Relaxed surfaces of SmCrO3 (Pnma)

Miller indices refer to the conventional cell with roughly a = 5.5 Å, b = 7.7 Å, c = 5.4 Å. A slab's termination, or an adsorbate's site, needn't be the most stable one. Unless it was free, the lattice is the bulk crystal's, which may come from another functional.

A (100) slab with H2O added as an adsorbate (16 Cr, 2 H, 49 O and 16 Sm atoms), relaxed in r2SCAN+U with the first 24 atoms held:
83
Lattice="5.3499 7.6483 0 -5.3499 7.6483 0 0 0 26.029" pbc="T T F"
O 0.903 3.957 6.704
O -4.447 7.514 6.704
O 0.901 7.513 6.704
O 0.901 11.606 6.704
Sm 0.13 1.911 7.439
O -2.249 5.735 7.435
O 3.101 5.735 7.435
Sm 0.128 9.56 7.434
Cr 2.534 3.907 7.673
Cr -2.816 7.563 7.673
Cr 2.532 7.564 7.673
O -2.984 9.559 7.7
O 2.362 9.56 7.701
Cr 2.533 11.556 7.674
Sm 0.023 5.735 7.827
Sm 0.023 13.384 7.826
O -1.106 3.482 8.747
O -1.105 7.99 8.748
O 4.244 7.989 8.748
O -1.105 11.129 8.748
O 1.645 4.174 9.314
O -3.705 7.296 9.313
O 1.644 7.296 9.314
O 1.644 11.824 9.314
Sm 2.833 9.562 10.048
Sm -2.528 9.558 10.054
O -0.456 5.736 10.221
O -0.454 13.384 10.231
O 0.493 1.913 10.421
Cr 0.008 3.84 10.367
Cr -5.339 7.634 10.362
Cr 0.009 7.631 10.363
O 0.505 9.559 10.412
Cr 0.008 11.487 10.361
Sm -2.697 5.732 10.729
Sm 2.645 5.74 10.733
O -1.562 3.463 11.525
O -1.551 8.016 11.523
O 3.792 8.005 11.523
O -1.563 11.112 11.513
O 1.112 4.19 12.01
O -4.226 7.306 12.007
O 1.106 7.303 12.023
O 1.109 11.805 12.017
Sm -0.063 1.9 12.803
Sm 0.003 9.554 12.774
O -2.161 5.747 13.041
O 3.178 5.729 13.061
Cr -2.661 11.458 13.145
Cr -2.663 3.825 13.185
Cr -2.654 7.663 13.161
Cr 2.708 7.66 13.176
O -3.158 9.563 13.279
O 2.243 9.564 13.339
Sm 0.142 13.398 13.449
Sm 0.136 5.724 13.485
O -1.014 3.516 14.213
O -1.034 11.066 14.201
O -1.045 8.039 14.263
O 4.323 7.996 14.252
O 1.582 4.153 14.801
O -3.709 7.312 14.807
O 1.594 7.27 14.783
O 1.599 11.877 14.804
Sm -2.766 9.615 15.619
Sm 2.868 9.518 15.724
O -0.407 13.31 15.688
Cr 0.004 7.768 15.792
Cr -0.113 11.35 15.819
Cr -0.162 3.795 15.871
O -0.353 5.803 15.866
Cr 5.306 7.622 15.97
O 0.347 1.939 16.066
O 0.586 9.555 16.101
Sm 2.811 5.694 16.159
Sm -2.668 5.758 16.256
O -1.741 11.256 16.83
O -1.769 3.723 16.858
O 3.585 7.703 16.888
O -1.594 7.96 16.956
O -4.227 7.019 17.489
H -1.416 8.348 17.817
H -4.74 7.046 18.299

A (100) slab with H2O added as an adsorbate (16 Cr, 2 H, 49 O and 16 Sm atoms), relaxed in r2SCAN+U with the first 24 atoms held:
83
Lattice="5.3499 7.6483 0 -5.3499 7.6483 0 0 0 26.029" pbc="T T F"
O 0.903 3.957 6.704
O -4.447 7.514 6.704
O 0.901 7.513 6.704
O 0.901 11.606 6.704
Sm 0.13 1.911 7.439
O -2.249 5.735 7.435
O 3.101 5.735 7.435
Sm 0.128 9.56 7.434
Cr 2.534 3.907 7.673
Cr -2.816 7.563 7.673
Cr 2.532 7.564 7.673
O -2.984 9.559 7.7
O 2.362 9.56 7.701
Cr 2.533 11.556 7.674
Sm 0.023 5.735 7.827
Sm 0.023 13.384 7.826
O -1.106 3.482 8.747
O -1.105 7.99 8.748
O 4.244 7.989 8.748
O -1.105 11.129 8.748
O 1.645 4.174 9.314
O -3.705 7.296 9.313
O 1.644 7.296 9.314
O 1.644 11.824 9.314
Sm 2.833 9.558 10.048
Sm -2.528 9.561 10.054
O -0.455 5.735 10.231
O -0.456 13.383 10.222
O 0.493 1.91 10.421
Cr 0.011 3.838 10.363
Cr 0.008 7.632 10.361
O 0.505 9.56 10.413
Cr 0.009 11.488 10.363
Cr 0.008 15.28 10.367
Sm -2.705 5.731 10.734
Sm 2.652 5.739 10.729
O -1.558 3.469 11.523
O -1.564 8.006 11.513
O 3.788 8.008 11.524
O -1.55 11.103 11.524
O 1.124 4.166 12.008
O -4.237 7.281 12.009
O 1.109 7.313 12.017
O 1.107 11.818 12.021
Sm -0.063 1.925 12.804
Sm 0.005 9.564 12.776
O 3.186 5.724 13.044
O -2.172 5.744 13.072
Cr -2.661 7.663 13.144
Cr -2.642 3.812 13.175
Cr 2.687 7.648 13.183
Cr -2.654 11.455 13.16
O -3.159 9.556 13.28
O 2.244 9.557 13.336
Sm 0.145 5.722 13.454
Sm 0.133 13.395 13.478
O 4.335 7.957 14.213
O -1.034 8.051 14.204
O -1.027 3.478 14.253
O -1.047 11.076 14.266
O 1.638 4.156 14.806
O 1.598 7.249 14.801
O -3.771 7.321 14.799
O 1.59 11.85 14.777
Sm -2.768 9.503 15.621
O -0.388 5.807 15.699
Sm 2.868 9.602 15.725
Cr -0.11 7.776 15.821
Cr 0.003 11.353 15.792
Cr 5.186 7.673 15.869
O -0.36 13.319 15.857
Cr -0.04 3.846 15.975
O 0.345 1.882 16.068
Sm -2.528 5.777 16.137
O 0.588 9.567 16.104
Sm 2.682 5.713 16.248
O -1.741 7.862 16.826
O -1.765 3.769 16.884
O 3.578 7.745 16.857
O -1.593 11.164 16.954
O 1.138 4.43 17.49
H -1.453 10.791 17.829
H 0.646 4.401 18.313

A (100) slab with NH3 added as an adsorbate (16 Cr, 3 H, 1 N, 48 O and 16 Sm atoms), relaxed in r2SCAN+U with the first 24 atoms held:
84
Lattice="5.3499 7.6483 0 -5.3499 7.6483 0 0 0 26.029" pbc="T T F"
O 0.903 3.957 6.704
O -4.447 7.514 6.704
O 0.901 7.513 6.704
O 0.901 11.606 6.704
Sm 0.13 1.911 7.439
O -2.249 5.735 7.435
O 3.101 5.735 7.435
Sm 0.128 9.56 7.434
Cr 2.534 3.907 7.673
Cr -2.816 7.563 7.673
Cr 2.532 7.564 7.673
O -2.984 9.559 7.7
O 2.362 9.56 7.701
Cr 2.533 11.556 7.674
Sm 0.023 5.735 7.827
Sm 0.023 13.384 7.826
O -1.106 3.482 8.747
O -1.105 7.99 8.748
O 4.244 7.989 8.748
O -1.105 11.129 8.748
O 1.645 4.174 9.314
O -3.705 7.296 9.313
O 1.644 7.296 9.314
O 1.644 11.824 9.314
Sm -2.527 9.56 10.054
Sm 2.829 9.559 10.052
O -0.463 5.736 10.227
O -0.461 13.384 10.225
O 0.494 1.911 10.428
Cr 0.007 3.839 10.365
Cr 0.007 7.631 10.361
O 0.499 9.561 10.421
Cr 0.007 11.489 10.361
Cr 0.008 15.28 10.362
Sm -2.706 5.734 10.742
Sm 2.645 5.738 10.738
O -1.564 3.472 11.52
O -1.56 8 11.521
O 3.793 7.998 11.525
O -1.561 11.118 11.517
O 1.114 4.189 12
O -4.235 7.289 12.003
O 1.115 7.298 12.004
O 1.109 11.83 12.006
Sm -0.052 1.896 12.811
Sm -0.02 9.558 12.787
O -2.181 5.74 13.132
O 3.164 5.734 13.115
Cr -2.673 7.671 13.157
Cr 2.689 7.669 13.172
Cr -2.674 11.451 13.151
Cr 2.675 11.454 13.162
O -3.15 9.561 13.276
O 2.224 9.56 13.295
Sm 0.157 5.741 13.466
Sm 0.137 13.398 13.471
O -1.04 3.486 14.213
O -1.046 8.013 14.226
O -1.05 11.094 14.217
O 4.302 7.996 14.26
O 1.563 4.157 14.764
O -3.785 7.32 14.767
O 1.557 7.321 14.772
O 1.554 11.803 14.762
Sm 2.733 9.534 15.702
Sm -2.658 9.578 15.661
Cr -0.142 3.751 15.847
O -0.292 5.748 15.822
Cr -0.143 11.375 15.847
O -0.318 13.357 15.797
Cr -0.142 7.745 15.86
Sm -2.534 5.735 15.995
Sm 2.809 5.744 16.047
Cr 5.268 7.693 15.953
O 0.42 1.937 16.083
O 0.447 9.558 16.107
O -1.778 3.7 16.82
O -1.783 7.793 16.84
O -1.781 11.335 16.824
O 3.555 7.762 16.866
N -4.502 7.512 17.893
H -3.491 7.676 17.973
H 0.374 0.667 18.299
H 0.576 14.358 18.449

A (100) slab with NH3 added as an adsorbate (16 Cr, 3 H, 1 N, 48 O and 16 Sm atoms), relaxed in r2SCAN+U with the first 24 atoms held:
84
Lattice="5.3499 7.6483 0 -5.3499 7.6483 0 0 0 26.029" pbc="T T F"
O 0.903 3.957 6.704
O -4.447 7.514 6.704
O 0.901 7.513 6.704
O 0.901 11.606 6.704
Sm 0.13 1.911 7.439
O -2.249 5.735 7.435
O 3.101 5.735 7.435
Sm 0.128 9.56 7.434
Cr 2.534 3.907 7.673
Cr -2.816 7.563 7.673
Cr 2.532 7.564 7.673
O -2.984 9.559 7.7
O 2.362 9.56 7.701
Cr 2.533 11.556 7.674
Sm 0.023 5.735 7.827
Sm 0.023 13.384 7.826
O -1.106 3.482 8.747
O -1.105 7.99 8.748
O 4.244 7.989 8.748
O -1.105 11.129 8.748
O 1.645 4.174 9.314
O -3.705 7.296 9.313
O 1.644 7.296 9.314
O 1.644 11.824 9.314
Sm -2.522 9.56 10.051
Sm 2.826 9.559 10.051
O -0.461 5.735 10.227
O -0.46 13.384 10.221
O 0.497 1.91 10.419
Cr 0.007 3.84 10.362
Cr 0.007 7.63 10.362
O 0.497 9.56 10.422
Cr 0.007 11.49 10.362
Cr 0.007 15.278 10.362
Sm -2.706 5.736 10.744
Sm 2.649 5.735 10.736
O -1.563 3.47 11.52
O -1.564 8 11.52
O 3.789 8.005 11.519
O -1.561 11.114 11.52
O 1.112 4.172 12.008
O -4.24 7.289 12.011
O 1.112 7.297 12.008
O 1.11 11.832 12.011
Sm -0.028 1.909 12.785
Sm -0.029 9.562 12.786
O -2.174 5.735 13.118
O 3.172 5.735 13.081
Cr -2.67 7.666 13.164
Cr 2.685 7.663 13.166
Cr -2.666 11.456 13.167
Cr 2.681 11.453 13.164
O -3.135 9.56 13.3
O 2.215 9.559 13.299
Sm 0.162 5.734 13.471
Sm 0.14 13.384 13.49
O -1.034 3.462 14.219
O -1.034 8.007 14.218
O 4.32 8.001 14.22
O -1.031 11.119 14.221
O 1.578 4.163 14.785
O -3.783 7.313 14.778
O 1.578 7.307 14.784
O 1.566 11.807 14.777
Sm -2.641 9.554 15.696
Sm 2.706 9.565 15.694
O -0.315 5.736 15.803
Cr -0.131 7.728 15.848
Cr -0.133 3.741 15.851
Cr 5.207 7.733 15.864
Cr -0.143 11.387 15.864
O -0.307 13.384 15.857
O 0.44 1.916 16.109
Sm -2.543 5.736 16.05
O 0.438 9.555 16.103
Sm 2.772 5.735 16.15
O -1.763 3.699 16.836
O -1.759 7.771 16.836
O 3.592 7.809 16.846
O -1.756 11.312 16.848
N 1.721 5.778 18.502
H 0.716 5.829 18.631
H 2.055 4.949 18.981
H 2.133 6.587 18.957

A (100) slab with NH3 added as an adsorbate (16 Cr, 3 H, 1 N, 48 O and 16 Sm atoms), relaxed in r2SCAN+U with the first 24 atoms held:
84
Lattice="5.3499 7.6483 0 -5.3499 7.6483 0 0 0 26.029" pbc="T T F"
O 0.903 3.957 6.704
O -4.447 7.514 6.704
O 0.901 7.513 6.704
O 0.901 11.606 6.704
Sm 0.13 1.911 7.439
O -2.249 5.735 7.435
O 3.101 5.735 7.435
Sm 0.128 9.56 7.434
Cr 2.534 3.907 7.673
Cr -2.816 7.563 7.673
Cr 2.532 7.564 7.673
O -2.984 9.559 7.7
O 2.362 9.56 7.701
Cr 2.533 11.556 7.674
Sm 0.023 5.735 7.827
Sm 0.023 13.384 7.826
O -1.106 3.482 8.747
O -1.105 7.99 8.748
O 4.244 7.989 8.748
O -1.105 11.129 8.748
O 1.645 4.174 9.314
O -3.705 7.296 9.313
O 1.644 7.296 9.314
O 1.644 11.824 9.314
Sm 2.832 9.561 10.048
Sm -2.529 9.558 10.055
O -0.459 5.735 10.222
O -0.457 13.385 10.227
O 0.492 1.911 10.422
Cr 0.008 3.839 10.366
Cr 0.009 7.63 10.364
O 0.504 9.56 10.415
Cr 0.008 11.489 10.361
Cr 0.01 15.28 10.362
Sm -2.7 5.731 10.731
Sm 2.645 5.742 10.736
O -1.561 3.463 11.525
O -1.551 8.014 11.524
O 3.789 7.998 11.521
O -1.564 11.117 11.511
O 1.115 4.196 12.005
O -4.229 7.302 12.009
O 1.105 7.296 12.02
O 1.106 11.811 12.019
Sm -0.068 1.89 12.805
Sm 0.004 9.559 12.775
O -2.169 5.745 13.05
O 3.183 5.727 13.091
Cr -2.662 11.459 13.137
Cr -2.663 3.818 13.181
Cr -2.656 7.665 13.159
Cr 2.706 7.659 13.175
O -3.158 9.565 13.262
O 2.242 9.559 13.327
Sm 0.127 5.719 13.477
Sm 0.154 13.405 13.472
O -1.015 3.504 14.216
O -1.037 11.077 14.208
O 4.321 7.986 14.254
O -1.054 8.052 14.264
O 1.574 4.144 14.79
O -3.706 7.325 14.811
O 1.573 7.272 14.772
O 1.596 11.852 14.794
Sm -2.752 9.631 15.596
Sm 2.858 9.508 15.724
O -0.344 13.311 15.74
Cr -0.015 7.756 15.791
Cr -0.107 11.337 15.828
Cr -0.163 3.789 15.875
O -0.363 5.795 15.86
Cr 5.324 7.632 16.016
O 0.37 1.94 16.095
Sm 2.836 5.699 16.096
O 0.572 9.543 16.109
Sm -2.678 5.736 16.237
O -1.741 11.264 16.825
O -1.77 3.706 16.855
O 3.564 7.696 16.875
O -1.629 7.965 16.962
N -4.278 6.965 17.644
H -1.411 8.346 17.818
H -3.938 7.716 18.237
H 0.351 14.16 18.2

A (100) slab (16 Cr, 48 O and 16 Sm atoms), relaxed in r2SCAN+U with the first 24 atoms held:
80
Lattice="5.3499 7.6483 0 -5.3499 7.6483 0 0 0 26.029" pbc="T T F"
O 0.903 3.957 6.704
O -4.447 7.514 6.704
O 0.901 7.513 6.704
O 0.901 11.606 6.704
Sm 0.13 1.911 7.439
O -2.249 5.735 7.435
O 3.101 5.735 7.435
Sm 0.128 9.56 7.434
Cr 2.534 3.907 7.673
Cr -2.816 7.563 7.673
Cr 2.532 7.564 7.673
O -2.984 9.559 7.7
O 2.362 9.56 7.701
Cr 2.533 11.556 7.674
Sm 0.023 5.735 7.827
Sm 0.023 13.384 7.826
O -1.106 3.482 8.747
O -1.105 7.99 8.748
O 4.244 7.989 8.748
O -1.105 11.129 8.748
O 1.645 4.174 9.314
O -3.705 7.296 9.313
O 1.644 7.296 9.314
O 1.644 11.824 9.314
Sm -2.522 9.56 10.052
Sm 2.826 9.56 10.052
O -0.46 5.735 10.224
O -0.461 13.384 10.224
O 0.497 1.911 10.42
Cr 0.007 3.84 10.363
Cr 0.007 7.63 10.363
O 0.497 9.56 10.422
Cr 0.007 11.489 10.363
Cr 0.007 15.278 10.362
Sm -2.702 5.736 10.74
Sm 2.646 5.735 10.741
O -1.562 3.467 11.519
O -1.562 8.003 11.52
O 3.787 8.002 11.52
O -1.563 11.118 11.52
O 1.112 4.178 12.009
O -4.237 7.294 12.007
O 1.113 7.292 12.009
O 1.113 11.826 12.007
Sm -0.028 1.911 12.787
Sm -0.029 9.56 12.787
O -2.178 5.735 13.101
O 3.173 5.736 13.107
Cr -2.668 7.665 13.166
Cr 2.682 7.664 13.166
Cr -2.668 11.456 13.167
Cr 2.683 11.454 13.166
O -3.135 9.561 13.303
O 2.215 9.559 13.302
Sm 0.15 5.736 13.479
Sm 0.155 13.383 13.478
O -1.029 3.472 14.212
O -1.03 7.999 14.214
O 4.32 7.998 14.214
O -1.03 11.123 14.215
O 1.569 4.167 14.783
O -3.78 7.303 14.779
O 1.569 7.306 14.784
O 1.57 11.813 14.779
Sm -2.652 9.561 15.702
Sm 2.696 9.557 15.701
O -0.32 5.736 15.826
O -0.307 13.383 15.831
Cr -0.144 3.739 15.855
Cr -0.146 7.731 15.856
Cr 5.208 7.732 15.855
Cr -0.142 11.387 15.857
O 0.426 1.911 16.092
Sm -2.554 5.735 16.1
Sm 2.807 5.735 16.092
O 0.424 9.559 16.095
O -1.775 3.686 16.822
O -1.779 7.782 16.823
O 3.578 7.782 16.823
O -1.772 11.337 16.825
